Relaxed surfaces of Ti2C (R-3m)

Miller indices refer to the conventional cell with roughly a = 3.1 Å, c = 14.4 Å. A slab's termination, or an adsorbate's site, needn't be the most stable one. Unless it was free, the lattice is the bulk crystal's, which may come from another functional.

A (0001) slab (2 C and 4 Ti atoms), relaxed in r2SCAN:
6
Lattice="3.0784 0 0 -1.5392 2.666 0 0 0 21.792" pbc="T T F"
Ti 0 0 7.382
C 0 1.777 8.462
Ti 1.539 0.889 9.645
Ti 0 1.777 12.147
C 1.539 0.889 13.33
Ti 0 0 14.41

A (0001) slab with O added as an adsorbate (6 C, 1 O and 12 Ti atoms), relaxed in r2SCAN with the first 9 atoms held:
19
Lattice="0 5.332 0 -4.6176 2.666 0 0 0 21.792" pbc="T T F"
Ti 0 0 6.132
Ti -1.539 2.666 6.132
Ti -3.078 5.332 6.132
C -3.078 1.777 7.212
C 0 1.777 7.212
C -1.539 4.443 7.212
Ti -1.539 0.889 8.395
Ti -3.078 3.555 8.395
Ti 0 3.555 8.395
Ti -1.54 4.444 10.818
Ti -3.079 1.778 10.916
Ti -0.001 1.778 10.916
C -3.077 3.557 12.064
C -0.003 3.556 12.064
C -1.54 6.218 12.064
Ti -1.54 2.806 13.215
Ti -2.959 5.263 13.215
Ti -0.122 5.263 13.215
O -1.54 4.444 14.311

A (0001) slab with O added as an adsorbate (6 C, 1 O and 12 Ti atoms), relaxed in r2SCAN with the first 9 atoms held:
19
Lattice="0 5.332 0 -4.6176 2.666 0 0 0 21.792" pbc="T T F"
Ti 0 0 6.132
Ti -1.539 2.666 6.132
Ti -3.078 5.332 6.132
C -3.078 1.777 7.212
C 0 1.777 7.212
C -1.539 4.443 7.212
Ti -1.539 0.889 8.395
Ti -3.078 3.555 8.395
Ti 0 3.555 8.395
Ti -3.17 1.83 10.901
Ti -1.539 4.338 10.901
Ti -4.526 4.496 10.901
C -1.539 0.889 11.777
C -3.078 3.555 12.17
C 0 3.555 12.17
Ti -0.129 0.074 13.15
Ti -1.539 2.517 13.15
Ti -2.95 5.406 13.15
O -1.539 0.889 14.301
